Relaxed crystal structures

La2Ni2O5 (C2/c), relaxed in HSE06:
{"group": "C2/c", "cell": {"a": 7.804, "b": 7.841, "c": 7.512, "beta": 95.34}, "sites": [["La", "8f", 0.2476, 0.2327, 0.2486], ["Ni", "4a", 0, 0, 0], ["Ni", "4b", 0, 0.5, 0], ["O", "4e", 0, 0.5563, 0.25], ["O", "8f", 0.035, 0.231, 0.4567], ["O", "8f", 0.2292, 0.0409, 0.9672]]}

La2NpO6 (C2/m), relaxed in HSE06:
{"group": "C2/m", "cell": {"a": 6.647, "b": 4.104, "c": 9.391, "beta": 90.74}, "sites": [["La", "4i", 0.3297, 0, 0.3347], ["Np", "2a", 0, 0, 0], ["O", "4i", 0.0095, 0, 0.7992], ["O", "4i", 0.3243, 0, 0.0536], ["O", "4i", 0.3298, 0, 0.5963]]}

La4CoO8 (Cmmm), relaxed in HSE06:
{"group": "Cmmm", "cell": {"a": 5.268, "b": 12.712, "c": 5.308}, "sites": [["La", "4i", 0, 0.3668, 0], ["La", "4j", 0, 0.1342, 0.5], ["Co", "2a", 0, 0, 0], ["O", "4i", 0, 0.1586, 0], ["O", "4j", 0, 0.3119, 0.5], ["O", "8o", 0.246, 0, 0.2364]]}

La2FeO5 (P21/c), relaxed in HSE06:
{"group": "P2_1/c", "cell": {"a": 4.007, "b": 11.104, "c": 10.95, "beta": 90.13}, "sites": [["La", "4e", 0.2453, 0.2124, 0.0787], ["La", "4e", 0.2525, 0.5657, 0.1354], ["Fe", "4e", 0.1999, 0.6351, 0.7082], ["O", "4e", 0.2212, 0.1284, 0.7371], ["O", "4e", 0.2472, 0.0228, 0.2066], ["O", "4e", 0.2496, 0.0978, 0.4783], ["O", "4e", 0.2554, 0.6917, 0.5538], ["O", "4e", 0.257, 0.7254, 0.2905]]}

La3U2O10 (C2/m), relaxed in HSE06:
{"group": "C2/m", "cell": {"a": 12.008, "b": 5.517, "c": 8.545, "beta": 131.9}, "sites": [["La", "2a", 0, 0, 0], ["La", "4i", 0.4004, 0, 0.5968], ["U", "4i", 0.1902, 0, 0.7897], ["O", "4h", 0, 0.2215, 0.5], ["O", "8j", 0.1079, 0.2414, 0.8852], ["O", "8j", 0.2101, 0.2661, 0.2829]]}

LaCrO3 (Pnma), relaxed in HSE06:
{"group": "Pnma", "cell": {"a": 5.489, "b": 7.754, "c": 5.494}, "sites": [["La", "4c", 0.0272, 0.25, 0.4942], ["Cr", "4a", 0, 0, 0], ["O", "4c", 0.4888, 0.25, 0.5695], ["O", "8d", 0.2207, 0.5371, 0.7209]]}

La2GdO3 (P-3m1), relaxed in HSE06:
{"group": "P-3m1", "cell": {"a": 3.549, "c": 8.833}, "sites": [["La", "2d", "1/3", "2/3", 0.3322], ["Gd", "1a", 0, 0, 0], ["O", "1b", 0, 0, 0.5], ["O", "2d", "1/3", "2/3", 0.8605]]}

LaGdO2 (R-3m), relaxed in HSE06:
{"group": "R-3m", "cell": {"a": 3.502, "c": 17.963}, "sites": [["La", "3a", 0, 0, 0], ["Gd", "3b", 0, 0, 0.5], ["O", "6c", 0, 0, 0.2339]]}
